Relaxed crystal structures

SnTaS2 (P63/mmc), relaxed in PBE:
{"group": "P6_3/mmc", "cell": {"a": 3.341, "c": 17.675}, "sites": [["Sn", "2a", 0, 0, 0], ["Ta", "2c", "1/3", "2/3", 0.25], ["S", "4e", 0, 0, 0.1618]]}

PtSnS (Pca21), relaxed in PBE:
{"group": "Pca2_1", "cell": {"a": 6.207, "b": 6.21, "c": 6.186}, "sites": [["Pt", "4a", 0.9906, 0.2666, 0], ["Sn", "4a", 0.6176, 0.8669, 0.6135], ["S", "4a", 0.3805, 0.6276, 0.3777]]}

Fe2ZrSn (Fm-3m), relaxed in PBE:
{"group": "Fm-3m", "cell": {"a": 6.238}, "sites": [["Zr", "4a", 0, 0, 0], ["Sn", "4b", 0.5, 0.5, 0.5], ["Fe", "8c", 0.25, 0.25, 0.25]]}

LiYPtSn (F-43m), relaxed in PBE:
{"group": "F-43m", "cell": {"a": 6.738}, "sites": [["Y", "4a", 0, 0, 0], ["Sn", "4b", 0.5, 0.5, 0.5], ["Pt", "4c", 0.25, 0.25, 0.25], ["Li", "4d", 0.75, 0.75, 0.75]]}

KSnSb (P63mc), relaxed in PBE:
{"group": "P6_3mc", "cell": {"a": 4.452, "c": 13.235}, "sites": [["Sn", "2a", 0, 0, 0], ["Sb", "2b", "1/3", "2/3", 0.1084], ["K", "2b", "1/3", "2/3", 0.7974]]}

KSnAs (P63mc), relaxed in PBE:
{"group": "P6_3mc", "cell": {"a": 4.188, "c": 12.911}, "sites": [["Sn", "2a", 0, 0, 0], ["As", "2b", "1/3", "2/3", 0.103], ["K", "2b", "1/3", "2/3", 0.7802]]}

RbSnAs (P63mc), relaxed in PBE:
{"group": "P6_3mc", "cell": {"a": 4.238, "c": 13.435}, "sites": [["Sn", "2a", 0, 0, 0], ["As", "2b", "1/3", "2/3", 0.0975], ["Rb", "2b", "1/3", "2/3", 0.7783]]}

NaSnAs (P63mc), relaxed in PBE:
{"group": "P6_3mc", "cell": {"a": 4.077, "c": 11.761}, "sites": [["Sn", "2a", 0, 0, 0], ["As", "2b", "1/3", "2/3", 0.1177], ["Na", "2b", "1/3", "2/3", 0.7847]]}

MgSnAs2 (I-42d), relaxed in PBE:
{"group": "I-42d", "cell": {"a": 6.15, "c": 12.075}, "sites": [["Mg", "4a", 0, 0, 0], ["Sn", "4b", 0, 0, 0.5], ["As", "8d", 0.2487, 0.25, 0.125]]}
